Relaxed structures from a DFT study of an adlayer of atomic I on Si-terminated C49-TiSi2(021) (axes a < c < b)

They can include metastable forms and reference structures, such as a clean host or a free molecule. Learned potentials proposed many of the starting structures, and made any amorphous part.

A slab (I8Si60Ti30), relaxed in rev-vdW-DF2 with the first 50 atoms held:
98
Lattice="11.7086 0 0 -1.6479 11.592 0 0 0 25" pbc="T T F"
Si 1.822 2.099 6
Si 10.859 4.418 6
Si 8.188 6.736 6
Si 5.517 9.055 6
Si 2.845 11.373 6
Si 8.806 2.053 6.371
Si 6.135 4.371 6.371
Si 3.464 6.689 6.371
Si 0.793 9.008 6.371
Si 9.83 11.326 6.371
Ti 7.108 0.096 7.026
Ti 4.437 2.414 7.026
Ti 1.766 4.732 7.026
Ti -0.906 7.051 7.026
Ti 8.132 9.369 7.026
Ti 11.299 2.226 7.299
Ti 8.627 4.544 7.299
Ti 5.956 6.863 7.299
Ti 3.285 9.181 7.299
Ti 0.614 11.499 7.299
Si 9.6 0.269 7.954
Si 6.929 2.587 7.954
Si 4.258 4.906 7.954
Si 1.586 7.224 7.954
Si -1.085 9.543 7.954
Si 4.876 0.222 8.325
Si 2.205 2.541 8.325
Si -0.466 4.859 8.325
Si 8.571 7.177 8.325
Si 5.9 9.496 8.325
Si 0.732 0.844 9.162
Si 9.77 3.162 9.162
Si 7.098 5.481 9.162
Si 4.427 7.799 9.162
Si 1.756 10.117 9.162
Si 7.717 0.797 9.533
Si 5.045 3.115 9.533
Si 2.374 5.434 9.533
Si -0.297 7.752 9.533
Si 8.74 10.07 9.533
Ti 3.347 1.158 10.188
Ti 0.676 3.477 10.188
Ti 9.713 5.795 10.188
Ti 7.042 8.114 10.188
Ti 4.371 10.432 10.188
Ti 10.209 0.97 10.46
Ti 7.538 3.289 10.46
Ti 4.866 5.607 10.46
Ti 2.195 7.926 10.46
Ti -0.476 10.244 10.46
Si 5.85 1.345 11.123
Si 3.175 3.659 11.124
Si 0.502 5.978 11.123
Si 9.543 8.293 11.123
Si 6.87 10.614 11.124
Si 1.09 1.252 11.47
Si 10.124 3.573 11.481
Si 7.455 5.889 11.481
Si 4.781 8.21 11.47
Si 2.115 10.531 11.482
Si 8.663 1.885 12.323
Si 5.99 4.205 12.323
Si 3.31 6.515 12.307
Si 0.65 8.844 12.317
Si 9.679 11.149 12.307
Si 3.938 1.822 12.801
Si 1.248 4.153 12.802
Si 10.286 6.455 12.796
Si 7.631 8.775 12.802
Si 4.944 11.111 12.801
Ti 11.195 2.1 13.277
Ti 8.518 4.419 13.284
Ti 5.846 6.743 13.277
Ti 3.182 9.06 13.287
Ti 0.508 11.381 13.287
Ti 3.783 4.331 13.633
Ti 1.086 6.679 13.64
Ti 10.154 8.97 13.64
Ti 7.45 11.31 13.633
Ti 6.459 2.045 13.65
Si 1.937 2.24 14.152
Si 10.961 4.534 14.18
Si 8.289 6.853 14.18
Si 5.64 9.188 14.152
Si 2.957 11.502 14.195
Si 3.544 6.776 14.621
Si 9.905 11.418 14.621
Si 8.874 2.112 14.749
Si 6.184 4.446 14.749
Si 0.846 9.069 14.739
I 5.622 1.081 16.216
I 2.909 3.339 16.215
I 0.247 5.694 16.212
I 9.297 8.001 16.212
I 6.591 10.306 16.215
I 9.513 2.363 17.224
I 6.343 5.114 17.224
I 1.246 9.53 17.234

A slab (I8Si60Ti30), relaxed in rev-vdW-DF2 with the first 50 atoms held:
98
Lattice="11.7086 0 0 -1.6479 11.592 0 0 0 25" pbc="T T F"
Si 1.822 2.099 6
Si 10.859 4.418 6
Si 8.188 6.736 6
Si 5.517 9.055 6
Si 2.845 11.373 6
Si 8.806 2.053 6.371
Si 6.135 4.371 6.371
Si 3.464 6.689 6.371
Si 0.793 9.008 6.371
Si 9.83 11.326 6.371
Ti 7.108 0.096 7.026
Ti 4.437 2.414 7.026
Ti 1.766 4.732 7.026
Ti -0.906 7.051 7.026
Ti 8.132 9.369 7.026
Ti 11.299 2.226 7.299
Ti 8.627 4.544 7.299
Ti 5.956 6.863 7.299
Ti 3.285 9.181 7.299
Ti 0.614 11.499 7.299
Si 9.6 0.269 7.954
Si 6.929 2.587 7.954
Si 4.258 4.906 7.954
Si 1.586 7.224 7.954
Si -1.085 9.543 7.954
Si 4.876 0.222 8.325
Si 2.205 2.541 8.325
Si -0.466 4.859 8.325
Si 8.571 7.177 8.325
Si 5.9 9.496 8.325
Si 0.732 0.844 9.162
Si 9.77 3.162 9.162
Si 7.098 5.481 9.162
Si 4.427 7.799 9.162
Si 1.756 10.117 9.162
Si 7.717 0.797 9.533
Si 5.045 3.115 9.533
Si 2.374 5.434 9.533
Si -0.297 7.752 9.533
Si 8.74 10.07 9.533
Ti 3.347 1.158 10.188
Ti 0.676 3.477 10.188
Ti 9.713 5.795 10.188
Ti 7.042 8.114 10.188
Ti 4.371 10.432 10.188
Ti 10.209 0.97 10.46
Ti 7.538 3.289 10.46
Ti 4.866 5.607 10.46
Ti 2.195 7.926 10.46
Ti -0.476 10.244 10.46
Si 5.853 1.344 11.125
Si 3.178 3.665 11.125
Si 0.5 5.978 11.121
Si 9.539 8.293 11.127
Si 6.871 10.61 11.121
Si 1.092 1.255 11.47
Si 10.125 3.573 11.479
Si 7.449 5.885 11.482
Si 4.784 8.209 11.479
Si 2.112 10.532 11.47
Si 8.666 1.884 12.32
Si 5.989 4.202 12.333
Si 3.316 6.527 12.32
Si 0.64 8.838 12.307
Si 9.684 11.151 12.307
Si 3.939 1.841 12.805
Si 1.254 4.154 12.798
Si 10.282 6.455 12.8
Si 7.615 8.77 12.8
Si 4.96 11.1 12.798
Ti 11.203 2.105 13.275
Ti 8.519 4.41 13.278
Ti 5.839 6.737 13.278
Ti 3.178 9.069 13.275
Ti 0.512 11.382 13.297
Ti 6.461 2.041 13.65
Ti 3.783 4.366 13.65
Ti 1.11 6.65 13.622
Ti 7.451 11.308 13.622
Ti 10.13 8.974 13.657
Si 1.949 2.25 14.168
Si 10.954 4.538 14.172
Si 8.276 6.838 14.173
Si 5.623 9.165 14.172
Si 2.977 11.52 14.168
Si 0.886 9.082 14.62
Si 9.89 11.429 14.62
Si 8.88 2.107 14.743
Si 3.507 6.77 14.743
Si 6.2 4.445 14.769
I 5.602 1.059 16.222
I 2.931 3.377 16.222
I 0.259 5.679 16.196
I 9.262 7.974 16.23
I 6.609 10.329 16.196
I 9.673 2.269 17.193
I 3.556 7.577 17.193
I 6.564 4.865 17.259

A slab (I8Si60Ti30), relaxed in rev-vdW-DF2 with the first 50 atoms held:
98
Lattice="11.7086 0 0 -1.6479 11.592 0 0 0 25" pbc="T T F"
Si 1.822 2.099 6
Si 10.859 4.418 6
Si 8.188 6.736 6
Si 5.517 9.055 6
Si 2.845 11.373 6
Si 8.806 2.053 6.371
Si 6.135 4.371 6.371
Si 3.464 6.689 6.371
Si 0.793 9.008 6.371
Si 9.83 11.326 6.371
Ti 7.108 0.096 7.026
Ti 4.437 2.414 7.026
Ti 1.766 4.732 7.026
Ti -0.906 7.051 7.026
Ti 8.132 9.369 7.026
Ti 11.299 2.226 7.299
Ti 8.627 4.544 7.299
Ti 5.956 6.863 7.299
Ti 3.285 9.181 7.299
Ti 0.614 11.499 7.299
Si 9.6 0.269 7.954
Si 6.929 2.587 7.954
Si 4.258 4.906 7.954
Si 1.586 7.224 7.954
Si -1.085 9.543 7.954
Si 4.876 0.222 8.325
Si 2.205 2.541 8.325
Si -0.466 4.859 8.325
Si 8.571 7.177 8.325
Si 5.9 9.496 8.325
Si 0.732 0.844 9.162
Si 9.77 3.162 9.162
Si 7.098 5.481 9.162
Si 4.427 7.799 9.162
Si 1.756 10.117 9.162
Si 7.717 0.797 9.533
Si 5.045 3.115 9.533
Si 2.374 5.434 9.533
Si -0.297 7.752 9.533
Si 8.74 10.07 9.533
Ti 3.347 1.158 10.188
Ti 0.676 3.477 10.188
Ti 9.713 5.795 10.188
Ti 7.042 8.114 10.188
Ti 4.371 10.432 10.188
Ti 10.209 0.97 10.46
Ti 7.538 3.289 10.46
Ti 4.866 5.607 10.46
Ti 2.195 7.926 10.46
Ti -0.476 10.244 10.46
Si 5.834 1.341 11.124
Si 0.516 5.982 11.133
Si 9.551 8.305 11.133
Si 6.867 10.621 11.13
Si 3.176 3.643 11.153
Si 1.107 1.264 11.477
Si 10.161 3.563 11.463
Si 7.457 5.891 11.465
Si 4.766 8.245 11.465
Si 2.145 10.568 11.503
Si 8.667 1.895 12.316
Si 3.329 6.54 12.318
Si 0.667 8.864 12.324
Si 9.688 11.166 12.305
Si 6.027 4.23 12.416
Si 3.923 1.779 12.819
Si 1.273 4.16 12.826
Si 10.331 6.475 12.807
Si 7.628 8.826 12.816
Si 4.92 11.11 12.772
Ti 8.629 4.432 13.241
Ti 5.846 6.849 13.237
Ti 11.207 2.105 13.276
Ti 3.179 9.087 13.295
Ti 0.531 11.388 13.288
Ti 6.435 2.005 13.61
Ti 3.785 4.362 13.595
Ti 1.145 6.681 13.651
Ti 10.167 8.986 13.651
Ti 7.439 11.359 13.66
Si 8.309 6.889 14.146
Si 1.977 2.285 14.237
Si 11.026 4.564 14.191
Si 5.63 9.252 14.167
Si 3.077 11.59 14.293
Si 9.897 11.436 14.61
Si 8.817 2.189 14.731
Si 6.661 4.97 14.722
Si 3.593 6.724 14.742
Si 0.859 9.061 14.753
I 5.171 3.241 15.947
I 0.424 5.602 16.226
I 9.235 7.974 16.237
I 6.362 10.518 16.244
I 1.863 1.99 16.763
I 9.184 2.626 17.234
I 4.186 6.986 17.223
I 1.099 9.602 17.234

A slab (I8Si60Ti30), relaxed in rev-vdW-DF2 with the first 50 atoms held:
98
Lattice="11.7086 0 0 -1.6479 11.592 0 0 0 25" pbc="T T F"
Si 1.822 2.099 6
Si 10.859 4.418 6
Si 8.188 6.736 6
Si 5.517 9.055 6
Si 2.845 11.373 6
Si 8.806 2.053 6.371
Si 6.135 4.371 6.371
Si 3.464 6.689 6.371
Si 0.793 9.008 6.371
Si 9.83 11.326 6.371
Ti 7.108 0.096 7.026
Ti 4.437 2.414 7.026
Ti 1.766 4.732 7.026
Ti -0.906 7.051 7.026
Ti 8.132 9.369 7.026
Ti 11.299 2.226 7.299
Ti 8.627 4.544 7.299
Ti 5.956 6.863 7.299
Ti 3.285 9.181 7.299
Ti 0.614 11.499 7.299
Si 9.6 0.269 7.954
Si 6.929 2.587 7.954
Si 4.258 4.906 7.954
Si 1.586 7.224 7.954
Si -1.085 9.543 7.954
Si 4.876 0.222 8.325
Si 2.205 2.541 8.325
Si -0.466 4.859 8.325
Si 8.571 7.177 8.325
Si 5.9 9.496 8.325
Si 0.732 0.844 9.162
Si 9.77 3.162 9.162
Si 7.098 5.481 9.162
Si 4.427 7.799 9.162
Si 1.756 10.117 9.162
Si 7.717 0.797 9.533
Si 5.045 3.115 9.533
Si 2.374 5.434 9.533
Si -0.297 7.752 9.533
Si 8.74 10.07 9.533
Ti 3.347 1.158 10.188
Ti 0.676 3.477 10.188
Ti 9.713 5.795 10.188
Ti 7.042 8.114 10.188
Ti 4.371 10.432 10.188
Ti 10.209 0.97 10.46
Ti 7.538 3.289 10.46
Ti 4.866 5.607 10.46
Ti 2.195 7.926 10.46
Ti -0.476 10.244 10.46
Si 5.832 1.332 11.117
Si 3.177 3.65 11.131
Si 0.517 5.981 11.134
Si 9.55 8.307 11.135
Si 6.862 10.624 11.133
Si 1.097 1.249 11.492
Si 10.133 3.577 11.483
Si 7.455 5.904 11.475
Si 4.785 8.221 11.492
Si 2.147 10.56 11.504
Si 8.659 1.895 12.307
Si 5.988 4.202 12.29
Si 3.332 6.532 12.329
Si 0.667 8.853 12.331
Si 9.692 11.169 12.344
Si 3.923 1.778 12.798
Si 1.26 4.134 12.815
Si 10.314 6.47 12.816
Si 7.623 8.811 12.82
Si 4.904 11.102 12.792
Ti 11.189 2.111 13.292
Ti 8.526 4.447 13.277
Ti 5.868 6.75 13.307
Ti 3.18 9.084 13.305
Ti 0.54 11.364 13.295
Ti 6.448 2.018 13.579
Ti 3.771 4.335 13.616
Ti 7.456 11.345 13.645
Ti 1.122 6.665 13.66
Ti 10.145 9.003 13.662
Si 1.952 2.206 14.175
Si 10.984 4.544 14.191
Si 8.329 6.905 14.167
Si 5.628 9.239 14.181
Si 4.723 0.05 14.336
Si 6.224 4.427 14.604
Si 8.835 2.152 14.719
Si 3.535 6.712 14.744
Si 0.844 9.058 14.759
Si 9.874 11.406 14.777
I 3.117 3.156 16.218
I 0.295 5.636 16.245
I 9.213 8.055 16.244
I 6.372 10.54 16.231
I 4.523 6.868 17.118
I 0.094 0.379 17.238
I 8.664 2.936 17.156
I 1.474 9.477 17.186

A slab (I9Si60Ti30), relaxed in rev-vdW-DF2 with the first 50 atoms held:
99
Lattice="11.7086 0 0 -1.6479 11.592 0 0 0 25" pbc="T T F"
Si 1.822 2.099 6
Si 10.859 4.418 6
Si 8.188 6.736 6
Si 5.517 9.055 6
Si 2.845 11.373 6
Si 8.806 2.053 6.371
Si 6.135 4.371 6.371
Si 3.464 6.689 6.371
Si 0.793 9.008 6.371
Si 9.83 11.326 6.371
Ti 7.108 0.096 7.026
Ti 4.437 2.414 7.026
Ti 1.766 4.732 7.026
Ti -0.906 7.051 7.026
Ti 8.132 9.369 7.026
Ti 11.299 2.226 7.299
Ti 8.627 4.544 7.299
Ti 5.956 6.863 7.299
Ti 3.285 9.181 7.299
Ti 0.614 11.499 7.299
Si 9.6 0.269 7.954
Si 6.929 2.587 7.954
Si 4.258 4.906 7.954
Si 1.586 7.224 7.954
Si -1.085 9.543 7.954
Si 4.876 0.222 8.325
Si 2.205 2.541 8.325
Si -0.466 4.859 8.325
Si 8.571 7.177 8.325
Si 5.9 9.496 8.325
Si 0.732 0.844 9.162
Si 9.77 3.162 9.162
Si 7.098 5.481 9.162
Si 4.427 7.799 9.162
Si 1.756 10.117 9.162
Si 7.717 0.797 9.533
Si 5.045 3.115 9.533
Si 2.374 5.434 9.533
Si -0.297 7.752 9.533
Si 8.74 10.07 9.533
Ti 3.347 1.158 10.188
Ti 0.676 3.477 10.188
Ti 9.713 5.795 10.188
Ti 7.042 8.114 10.188
Ti 4.371 10.432 10.188
Ti 10.209 0.97 10.46
Ti 7.538 3.289 10.46
Ti 4.866 5.607 10.46
Ti 2.195 7.926 10.46
Ti -0.476 10.244 10.46
Si 5.841 1.339 11.122
Si 3.175 3.653 11.122
Si 0.512 5.977 11.125
Si 9.546 8.301 11.127
Si 6.869 10.622 11.125
Si 1.082 1.252 11.483
Si 10.124 3.577 11.482
Si 7.457 5.894 11.472
Si 4.788 8.209 11.482
Si 2.111 10.521 11.483
Si 8.656 1.894 12.321
Si 5.983 4.196 12.294
Si 3.328 6.518 12.321
Si 0.65 8.835 12.333
Si 9.68 11.161 12.333
Si 3.911 1.809 12.804
Si 1.253 4.134 12.798
Si 10.314 6.468 12.805
Si 7.624 8.804 12.805
Si 4.941 11.096 12.798
Ti 11.178 2.108 13.28
Ti 8.517 4.438 13.288
Ti 5.867 6.739 13.288
Ti 3.185 9.045 13.28
Ti 0.496 11.364 13.272
Ti 6.441 2.009 13.621
Ti 3.754 4.341 13.621
Ti 1.122 6.672 13.648
Ti 7.472 11.323 13.648
Ti 10.151 8.998 13.652
Si 1.915 2.199 14.173
Si 10.982 4.545 14.18
Si 8.331 6.9 14.157
Si 5.625 9.194 14.18
Si 2.931 11.479 14.173
Si 6.195 4.439 14.608
Si 8.836 2.134 14.739
Si 3.54 6.729 14.739
Si 0.863 9.077 14.767
Si 9.889 11.405 14.767
I 5.588 1.031 16.198
I 2.905 3.358 16.198
I 0.267 5.705 16.21
I 9.289 8.005 16.224
I 6.634 10.341 16.21
I 0.076 0.366 17.241
I 8.828 3.061 17.151
I 4.461 6.852 17.15
I 1.377 9.4 17.241

A slab (I9Si60Ti30), relaxed in rev-vdW-DF2 with the first 50 atoms held:
99
Lattice="11.7086 0 0 -1.6479 11.592 0 0 0 25" pbc="T T F"
Si 1.822 2.099 6
Si 10.859 4.418 6
Si 8.188 6.736 6
Si 5.517 9.055 6
Si 2.845 11.373 6
Si 8.806 2.053 6.371
Si 6.135 4.371 6.371
Si 3.464 6.689 6.371
Si 0.793 9.008 6.371
Si 9.83 11.326 6.371
Ti 7.108 0.096 7.026
Ti 4.437 2.414 7.026
Ti 1.766 4.732 7.026
Ti -0.906 7.051 7.026
Ti 8.132 9.369 7.026
Ti 11.299 2.226 7.299
Ti 8.627 4.544 7.299
Ti 5.956 6.863 7.299
Ti 3.285 9.181 7.299
Ti 0.614 11.499 7.299
Si 9.6 0.269 7.954
Si 6.929 2.587 7.954
Si 4.258 4.906 7.954
Si 1.586 7.224 7.954
Si -1.085 9.543 7.954
Si 4.876 0.222 8.325
Si 2.205 2.541 8.325
Si -0.466 4.859 8.325
Si 8.571 7.177 8.325
Si 5.9 9.496 8.325
Si 0.732 0.844 9.162
Si 9.77 3.162 9.162
Si 7.098 5.481 9.162
Si 4.427 7.799 9.162
Si 1.756 10.117 9.162
Si 7.717 0.797 9.533
Si 5.045 3.115 9.533
Si 2.374 5.434 9.533
Si -0.297 7.752 9.533
Si 8.74 10.07 9.533
Ti 3.347 1.158 10.188
Ti 0.676 3.477 10.188
Ti 9.713 5.795 10.188
Ti 7.042 8.114 10.188
Ti 4.371 10.432 10.188
Ti 10.209 0.97 10.46
Ti 7.538 3.289 10.46
Ti 4.866 5.607 10.46
Ti 2.195 7.926 10.46
Ti -0.476 10.244 10.46
Si 5.841 1.35 11.13
Si 3.16 3.658 11.122
Si 0.51 5.967 11.149
Si 9.556 8.299 11.132
Si 6.88 10.627 11.131
Si 1.119 1.296 11.504
Si 10.13 3.567 11.491
Si 7.501 5.872 11.457
Si 4.788 8.214 11.46
Si 2.092 10.563 11.463
Si 6 4.212 12.312
Si 0.659 8.854 12.322
Si 9.7 11.181 12.326
Si 8.668 1.902 12.354
Si 3.362 6.547 12.415
Si 3.892 1.833 12.774
Si 1.238 4.114 12.824
Si 10.319 6.458 12.84
Si 7.664 8.797 12.798
Si 4.95 11.142 12.808
Ti 5.98 6.748 13.204
Ti 3.172 9.162 13.227
Ti 11.209 2.107 13.305
Ti 8.527 4.419 13.294
Ti 0.501 11.401 13.292
Ti 6.423 2.079 13.645
Ti 3.777 4.314 13.599
Ti 1.121 6.684 13.607
Ti 7.471 11.323 13.649
Ti 10.18 9.003 13.652
Si 5.644 9.194 14.129
Si 8.362 6.892 14.184
Si 2.944 11.571 14.155
Si 2.029 2.326 14.272
Si 10.977 4.557 14.252
Si 6.161 4.523 14.73
Si 4.053 7.3 14.692
Si 9.879 11.394 14.746
Si 8.815 2.122 14.811
Si 0.919 9.032 14.751
I 2.678 5.55 15.932
I 5.282 1.24 16.225
I 9.369 8.043 16.218
I 6.471 10.333 16.209
I -0.572 4.828 16.747
I 0.508 0.37 17.123
I 6.39 5.21 17.197
I 1.62 9.191 17.222
I 8.799 2.116 17.404

A slab (I10Si60Ti30), relaxed in rev-vdW-DF2 with the first 50 atoms held:
100
Lattice="11.7086 0 0 -1.6479 11.592 0 0 0 25" pbc="T T F"
Si 1.822 2.099 6
Si 10.859 4.418 6
Si 8.188 6.736 6
Si 5.517 9.055 6
Si 2.845 11.373 6
Si 8.806 2.053 6.371
Si 6.135 4.371 6.371
Si 3.464 6.689 6.371
Si 0.793 9.008 6.371
Si 9.83 11.326 6.371
Ti 7.108 0.096 7.026
Ti 4.437 2.414 7.026
Ti 1.766 4.732 7.026
Ti -0.906 7.051 7.026
Ti 8.132 9.369 7.026
Ti 11.299 2.226 7.299
Ti 8.627 4.544 7.299
Ti 5.956 6.863 7.299
Ti 3.285 9.181 7.299
Ti 0.614 11.499 7.299
Si 9.6 0.269 7.954
Si 6.929 2.587 7.954
Si 4.258 4.906 7.954
Si 1.586 7.224 7.954
Si -1.085 9.543 7.954
Si 4.876 0.222 8.325
Si 2.205 2.541 8.325
Si -0.466 4.859 8.325
Si 8.571 7.177 8.325
Si 5.9 9.496 8.325
Si 0.732 0.844 9.162
Si 9.77 3.162 9.162
Si 7.098 5.481 9.162
Si 4.427 7.799 9.162
Si 1.756 10.117 9.162
Si 7.717 0.797 9.533
Si 5.045 3.115 9.533
Si 2.374 5.434 9.533
Si -0.297 7.752 9.533
Si 8.74 10.07 9.533
Ti 3.347 1.158 10.188
Ti 0.676 3.477 10.188
Ti 9.713 5.795 10.188
Ti 7.042 8.114 10.188
Ti 4.371 10.432 10.188
Ti 10.209 0.97 10.46
Ti 7.538 3.289 10.46
Ti 4.866 5.607 10.46
Ti 2.195 7.926 10.46
Ti -0.476 10.244 10.46
Si 5.854 1.359 11.125
Si 3.185 3.67 11.148
Si 0.521 5.987 11.125
Si 9.555 8.301 11.12
Si 6.874 10.628 11.12
Si 1.103 1.271 11.457
Si 10.136 3.605 11.468
Si 7.481 5.92 11.472
Si 4.808 8.24 11.471
Si 2.141 10.543 11.468
Si 9.743 11.225 12.447
Si 8.73 1.974 12.494
Si 6.084 4.305 12.507
Si 3.406 6.63 12.508
Si 0.726 8.921 12.494
Si 10.311 6.462 12.707
Si 7.64 8.803 12.698
Si 4.947 11.117 12.705
Si 3.947 1.84 12.758
Si 1.266 4.167 12.758
Ti 11.275 2.232 13.24
Ti 0.623 11.477 13.241
Ti 8.64 4.56 13.286
Ti 5.978 6.887 13.276
Ti 3.298 9.197 13.285
Ti 6.42 2.014 13.638
Ti 3.785 4.361 13.614
Ti 1.091 6.64 13.639
Ti 10.122 8.979 13.632
Ti 7.466 11.285 13.632
Si 8.502 7.102 14.213
Si 5.834 9.418 14.213
Si 4.795 0.117 14.269
Si 2.067 2.38 14.266
Si -0.559 4.764 14.271
Si 0.327 0.377 14.762
Si 9.615 3.006 15.121
Si 6.958 5.345 15.116
Si 4.313 7.645 15.115
Si 1.622 9.942 15.121
I 7.857 0.955 15.829
I -0.159 7.914 15.83
I 5.265 3.365 15.868
I 2.594 5.689 15.869
I 8.866 10.214 15.97
I 1.889 2.183 16.827
I 7.737 6.119 17.413
I 4.976 8.538 17.408
I 10.194 3.354 17.576
I 1.887 10.57 17.573

A slab (I10Si60Ti30), relaxed in rev-vdW-DF2 with the first 50 atoms held:
100
Lattice="11.7086 0 0 -1.6479 11.592 0 0 0 25" pbc="T T F"
Si 1.822 2.099 6
Si 10.859 4.418 6
Si 8.188 6.736 6
Si 5.517 9.055 6
Si 2.845 11.373 6
Si 8.806 2.053 6.371
Si 6.135 4.371 6.371
Si 3.464 6.689 6.371
Si 0.793 9.008 6.371
Si 9.83 11.326 6.371
Ti 7.108 0.096 7.026
Ti 4.437 2.414 7.026
Ti 1.766 4.732 7.026
Ti -0.906 7.051 7.026
Ti 8.132 9.369 7.026
Ti 11.299 2.226 7.299
Ti 8.627 4.544 7.299
Ti 5.956 6.863 7.299
Ti 3.285 9.181 7.299
Ti 0.614 11.499 7.299
Si 9.6 0.269 7.954
Si 6.929 2.587 7.954
Si 4.258 4.906 7.954
Si 1.586 7.224 7.954
Si -1.085 9.543 7.954
Si 4.876 0.222 8.325
Si 2.205 2.541 8.325
Si -0.466 4.859 8.325
Si 8.571 7.177 8.325
Si 5.9 9.496 8.325
Si 0.732 0.844 9.162
Si 9.77 3.162 9.162
Si 7.098 5.481 9.162
Si 4.427 7.799 9.162
Si 1.756 10.117 9.162
Si 7.717 0.797 9.533
Si 5.045 3.115 9.533
Si 2.374 5.434 9.533
Si -0.297 7.752 9.533
Si 8.74 10.07 9.533
Ti 3.347 1.158 10.188
Ti 0.676 3.477 10.188
Ti 9.713 5.795 10.188
Ti 7.042 8.114 10.188
Ti 4.371 10.432 10.188
Ti 10.209 0.97 10.46
Ti 7.538 3.289 10.46
Ti 4.866 5.607 10.46
Ti 2.195 7.926 10.46
Ti -0.476 10.244 10.46
Si 5.848 1.342 11.127
Si 3.177 3.66 11.127
Si 0.506 5.979 11.127
Si 9.543 8.297 11.127
Si 6.872 10.616 11.127
Si 1.088 1.253 11.48
Si 10.125 3.571 11.48
Si 7.454 5.89 11.48
Si 4.782 8.208 11.48
Si 2.111 10.527 11.48
Si 8.659 1.883 12.321
Si 5.988 4.201 12.321
Si 3.317 6.52 12.321
Si 0.645 8.838 12.321
Si 9.683 11.156 12.321
Si 3.924 1.824 12.808
Si 1.253 4.142 12.808
Si 10.29 6.461 12.809
Si 7.619 8.779 12.808
Si 4.948 11.097 12.809
Ti 11.192 2.102 13.273
Ti 8.521 4.421 13.273
Ti 5.849 6.74 13.273
Ti 3.178 9.058 13.273
Ti 0.507 11.377 13.273
Ti 6.452 2.038 13.643
Ti 3.781 4.356 13.644
Ti 1.11 6.675 13.643
Ti 10.147 8.993 13.644
Ti 7.476 11.311 13.644
Si 1.926 2.219 14.175
Si 10.963 4.537 14.174
Si 8.291 6.856 14.175
Si 5.621 9.174 14.175
Si 2.95 11.493 14.174
Si 8.87 2.126 14.745
Si 6.2 4.445 14.745
Si 3.528 6.763 14.745
Si 0.857 9.082 14.745
Si 9.894 11.4 14.746
I 5.595 1.05 16.208
I 2.922 3.367 16.209
I 0.251 5.686 16.208
I 9.288 8.004 16.209
I 6.617 10.322 16.209
I 0.21 0.241 17.258
I 9.252 2.564 17.255
I 6.578 4.881 17.256
I 3.906 7.198 17.257
I 1.239 9.521 17.254

A slab (I10Si60Ti30), relaxed in rev-vdW-DF2 with the first 50 atoms held:
100
Lattice="11.7086 0 0 -1.6479 11.592 0 0 0 25" pbc="T T F"
Si 1.822 2.099 6
Si 10.859 4.418 6
Si 8.188 6.736 6
Si 5.517 9.055 6
Si 2.845 11.373 6
Si 8.806 2.053 6.371
Si 6.135 4.371 6.371
Si 3.464 6.689 6.371
Si 0.793 9.008 6.371
Si 9.83 11.326 6.371
Ti 7.108 0.096 7.026
Ti 4.437 2.414 7.026
Ti 1.766 4.732 7.026
Ti -0.906 7.051 7.026
Ti 8.132 9.369 7.026
Ti 11.299 2.226 7.299
Ti 8.627 4.544 7.299
Ti 5.956 6.863 7.299
Ti 3.285 9.181 7.299
Ti 0.614 11.499 7.299
Si 9.6 0.269 7.954
Si 6.929 2.587 7.954
Si 4.258 4.906 7.954
Si 1.586 7.224 7.954
Si -1.085 9.543 7.954
Si 4.876 0.222 8.325
Si 2.205 2.541 8.325
Si -0.466 4.859 8.325
Si 8.571 7.177 8.325
Si 5.9 9.496 8.325
Si 0.732 0.844 9.162
Si 9.77 3.162 9.162
Si 7.098 5.481 9.162
Si 4.427 7.799 9.162
Si 1.756 10.117 9.162
Si 7.717 0.797 9.533
Si 5.045 3.115 9.533
Si 2.374 5.434 9.533
Si -0.297 7.752 9.533
Si 8.74 10.07 9.533
Ti 3.347 1.158 10.188
Ti 0.676 3.477 10.188
Ti 9.713 5.795 10.188
Ti 7.042 8.114 10.188
Ti 4.371 10.432 10.188
Ti 10.209 0.97 10.46
Ti 7.538 3.289 10.46
Ti 4.866 5.607 10.46
Ti 2.195 7.926 10.46
Ti -0.476 10.244 10.46
Si 5.858 1.354 11.125
Si 3.187 3.672 11.125
Si 0.516 5.991 11.125
Si 9.553 8.309 11.125
Si 6.882 10.627 11.125
Si 1.11 1.279 11.475
Si 10.148 3.598 11.475
Si 7.476 5.916 11.475
Si 4.805 8.234 11.475
Si 2.134 10.553 11.475
Si 8.743 1.979 12.514
Si 6.072 4.298 12.514
Si 3.4 6.616 12.513
Si 0.729 8.935 12.514
Si 9.767 11.253 12.514
Si 3.934 1.835 12.711
Si 1.262 4.153 12.711
Si 10.3 6.472 12.711
Si 7.628 8.79 12.711
Si 4.957 11.108 12.711
Ti 11.308 2.236 13.282
Ti 8.636 4.555 13.281
Ti 5.965 6.873 13.281
Ti 3.294 9.191 13.281
Ti 0.623 11.51 13.281
Ti 6.425 2.007 13.641
Ti 3.754 4.325 13.641
Ti 1.082 6.644 13.641
Ti 10.12 8.962 13.641
Ti 7.448 11.28 13.641
Si 4.799 0.133 14.245
Si 2.127 2.451 14.245
Si -0.544 4.77 14.245
Si 8.494 7.088 14.246
Si 5.822 9.406 14.246
Si 0.581 0.668 15.103
Si 9.617 2.987 15.104
Si 6.948 5.306 15.104
Si 4.274 7.623 15.104
Si 1.604 9.943 15.103
I 7.884 0.992 15.875
I 5.214 3.311 15.876
I 2.541 5.628 15.875
I -0.129 7.948 15.876
I 8.908 10.265 15.876
I 1.249 1.414 17.459
I 10.285 3.731 17.46
I 7.616 6.052 17.46
I 4.941 8.366 17.46
I 2.274 10.689 17.459
